Relaxed structures: In0.375Ga0.625As/Al0.875Ga0.125As0.6875Sb0.3125 on InP(001)

Each layer is strained to the substrate's lattice, and an alloy is one quasirandom cell.

A superlattice of the two layers (Al21As39Ga18In9Sb9), relaxed in r2SCAN:
96
Lattice="8.3226 0 0 0 8.3226 0 0 0 34.4867" pbc="T T T"
Ga 0.036 4.202 0.615
Ga 4.131 4.129 0.704
In 0.004 8.293 0.718
Ga 4.156 0.021 0.773
As 6.262 4.245 1.997
As 2.065 4.237 2.056
As 2.175 8.235 2.194
As 6.148 8.237 2.181
Ga 6.211 6.186 3.535
In 2.098 2.118 3.594
In 6.228 2.134 3.565
Ga 2.113 6.193 3.556
As 8.319 6.228 4.869
As 4.166 6.125 4.979
As 8.316 2.076 5.085
As 4.17 2.193 5.156
Ga 4.163 4.2 6.533
In 8.322 4.209 6.541
In 4.165 8.281 6.521
In 8.32 8.26 6.539
As 2.189 4.182 7.995
As 6.134 4.183 7.995
As 2.087 8.315 8.11
As 6.236 8.315 8.111
Ga 2.118 2.126 9.404
Ga 6.204 2.125 9.4
Ga 2.119 6.21 9.397
Ga 6.204 6.212 9.391
As 8.318 2.207 10.716
As 8.318 6.133 10.665
As 4.165 2.092 10.838
As 4.166 6.237 10.781
In 8.32 8.303 12.119
Ga 4.172 4.204 12.181
Ga 8.311 4.205 12.163
Ga 4.162 8.285 12.159
As 2.081 4.263 13.511
As 6.241 4.254 13.566
As 2.17 8.231 13.572
As 6.151 8.231 13.583
In 2.118 2.102 14.983
In 6.204 2.072 15.041
Ga 2.094 6.232 14.992
Ga 6.224 6.254 15.033
As 4.135 6.249 16.431
As 0.02 6.265 16.385
As 0.026 2.051 16.519
As 4.132 2.072 16.628
Al 0.006 4.174 17.738
Al 4.15 4.209 17.839
Al 0.098 8.303 17.843
Al 4.051 8.277 17.904
Sb 6.262 8.309 19.348
Sb 2.039 4.168 19.374
Sb 6.278 4.16 19.36
As 2.046 8.316 19.367
Ga 1.981 6.329 20.834
Al 2.057 1.982 20.868
Al 6.258 2.067 20.949
Al 6.379 6.24 20.924
As 4.141 2.055 22.248
As 0.015 2.062 22.311
Sb 4.149 6.252 22.305
As 0.034 6.256 22.362
Al 0.002 0.015 23.712
Al 4.156 0.12 23.747
Ga 4.139 4.044 23.707
Al 0.017 4.143 23.695
As 2.081 0.036 25.073
As 6.238 0.034 25.069
As 2.083 4.123 25.081
As 6.232 4.126 25.075
Al 2.17 6.244 26.37
Al 6.143 6.259 26.39
Al 2.078 2.075 26.465
Al 6.244 2.061 26.481
As 0.016 2.048 27.817
As 4.146 2.055 27.83
As 4.142 6.275 27.84
Sb 0.008 6.256 27.869
Al 4.153 4.157 29.144
Al 4.068 0.016 29.275
Al 0.102 0.131 29.346
Al 8.321 4.015 29.251
As 2.092 0.064 30.798
Sb 6.237 0.06 30.801
Sb 2.108 4.109 30.777
Sb 6.207 4.094 30.775
Ga 2.016 6.324 32.166
Al 6.357 6.228 32.262
Al 2.121 1.999 32.369
Al 6.2 2.086 32.471
As 0.046 6.188 33.632
As 0.024 2.147 33.717
Sb 4.15 6.265 33.686
As 4.135 2.049 33.85
